Relaxed structures: P63/mmc CuScO2(10-10) on P63/mmc MoSe2(0001)

1 cell of CuScO2(10-10) on 4 of MoSe2(0001), with [1-210] along [11-20]; the film is strained by +3.0% and +0.8% in the plane and −1.2% along its normal. The learned potential PET-MAD placed the film on the substrate, for up to three pairs of terminations. DFT then relaxed up to 6 Å on each side of the interface, with the rest of the substrate held and the rest of the film rigid, and the same atoms of each slab alone.

The interface (14 Cu, 16 Mo, 28 O, 14 Sc and 32 Se atoms), relaxed in r2SCAN+rVV10:
104
Lattice="3.31 0 0 0 11.466 0 0 0 57.6" pbc="T T F"
Se 1.66 0.955 7.017
Se 0.005 3.822 7.017
Se 1.66 6.688 7.017
Se 0.005 9.555 7.017
Mo 0.003 1.91 8.672
Mo 1.658 4.777 8.672
Mo 0.003 7.643 8.672
Mo 1.658 10.51 8.672
Se 1.657 0.954 10.321
Se 0.002 3.82 10.321
Se 1.657 6.687 10.321
Se 0.002 9.553 10.321
Se 0 1.911 13.606
Se 1.655 4.777 13.606
Se 0 7.644 13.606
Se 1.655 10.51 13.606
Mo 1.655 0.956 15.265
Mo 0 3.822 15.265
Mo 1.655 6.688 15.265
Mo 0 9.555 15.265
Se 0 1.911 16.924
Se 1.655 4.777 16.924
Se 0 7.644 16.924
Se 1.655 10.51 16.924
Se 1.655 0.956 20.169
Se 0 3.822 20.169
Se 1.655 6.688 20.169
Se 0 9.555 20.169
Mo 0 1.911 21.828
Mo 1.655 4.777 21.828
Mo 0 7.644 21.828
Mo 1.655 10.51 21.828
Se 1.655 0.956 23.487
Se 0 3.822 23.487
Se 1.655 6.688 23.487
Se 0 9.555 23.487
Se 3.308 1.913 26.724
Se 1.653 4.782 26.737
Se 3.308 7.64 26.733
Se 1.653 10.503 26.731
Mo 1.653 0.952 28.379
Mo 3.308 3.823 28.391
Mo 1.653 6.694 28.393
Mo 3.308 9.547 28.388
Se 3.308 1.911 30.021
Se 1.653 4.784 30.047
Se 1.653 10.498 30.042
Se 3.308 7.644 30.058
O 3.308 0.115 32.663
Cu 3.308 1.933 32.729
O 3.309 3.748 32.69
Sc 1.654 4.635 33.423
Sc 1.652 10.704 33.416
O 3.31 5.85 34.261
O 3.309 9.496 34.261
Cu 3.309 7.673 34.384
Cu 1.653 1.94 35.22
O 1.653 0.095 35.256
O 1.655 3.785 35.265
Sc 0 4.864 36.12
Sc 3.308 10.485 36.117
O 1.655 5.847 37.024
Cu 1.654 7.675 37.007
O 1.652 9.504 37.022
O 3.306 0.1 37.942
Cu 3.309 1.941 37.939
O 0.001 3.782 37.942
Sc 1.656 4.807 38.847
Sc 1.651 10.541 38.846
O 0.002 5.833 39.752
Cu 3.309 7.674 39.755
O 3.306 9.515 39.753
O 1.651 0.1 40.691
Cu 1.654 1.941 40.688
O 1.656 3.782 40.691
Sc 0.001 4.807 41.597
Sc 3.306 10.541 41.596
O 1.657 5.833 42.501
Cu 1.654 7.674 42.505
O 1.651 9.515 42.502
O 3.306 0.1 43.441
Cu 3.309 1.941 43.438
O 0.001 3.782 43.44
Sc 1.656 4.807 44.346
Sc 1.651 10.541 44.345
O 0.002 5.833 45.251
Cu 3.309 7.674 45.254
O 3.306 9.515 45.251
O 1.651 0.113 46.164
Cu 1.654 1.941 46.189
O 1.657 3.772 46.164
Sc 0.001 4.748 47.075
Sc 3.305 10.602 47.073
O 1.656 5.83 47.924
Cu 1.654 7.673 47.926
O 1.65 9.519 47.921
Cu 0.003 1.941 48.792
O 3.309 0.104 48.936
O 0.007 3.778 48.936
Sc 1.65 5.026 49.775
Sc 1.645 10.32 49.773
Cu 3.307 7.671 50.535
O 3.308 5.854 50.588
O 3.3 9.488 50.581

The strained slab of P63/mmc CuScO2(10-10) alone (14 Cu, 28 O and 14 Sc atoms), relaxed in r2SCAN+rVV10:
56
Lattice="3.31 0 0 0 11.466 0 0 0 32" pbc="T T F"
O 3.308 0.122 7.011
O 0 3.755 7.013
Cu 3.309 1.939 7.08
Sc 1.655 4.58 7.824
Sc 1.653 10.766 7.824
O 0 5.839 8.657
O 3.308 9.508 8.658
Cu 3.309 7.673 8.802
O 1.653 0.101 9.676
Cu 1.654 1.941 9.661
O 1.655 3.781 9.677
Sc 0 4.875 10.521
Sc 3.308 10.474 10.521
O 1.656 5.848 11.429
Cu 1.654 7.675 11.409
O 1.653 9.502 11.43
O 3.307 0.102 12.347
Cu 3.309 1.942 12.344
O 0.002 3.783 12.347
Sc 1.657 4.808 13.253
Sc 1.652 10.543 13.252
O 0.002 5.835 14.157
Cu 3.309 7.675 14.16
O 3.306 9.516 14.158
O 1.652 0.102 15.096
Cu 1.654 1.942 15.094
O 1.657 3.783 15.096
Sc 0.002 4.808 16.002
Sc 3.307 10.543 16.001
O 1.657 5.835 16.907
Cu 1.654 7.675 16.91
O 1.651 9.516 16.907
O 3.307 0.102 17.846
Cu 3.309 1.942 17.843
O 0.002 3.783 17.846
Sc 1.657 4.808 18.751
Sc 1.652 10.543 18.75
O 0.003 5.835 19.656
Cu 3.309 7.675 19.659
O 3.306 9.516 19.657
O 1.651 0.114 20.569
Cu 1.655 1.943 20.594
O 1.657 3.773 20.57
Sc 0.001 4.75 21.48
Sc 3.305 10.603 21.478
O 1.657 5.832 22.329
Cu 1.654 7.675 22.331
O 1.65 9.52 22.326
Cu 0.003 1.942 23.197
O 3.309 0.105 23.341
O 0.007 3.779 23.341
Sc 1.65 5.027 24.18
Sc 1.646 10.322 24.178
Cu 3.307 7.672 24.94
O 3.308 5.855 24.993
O 3.301 9.489 24.986
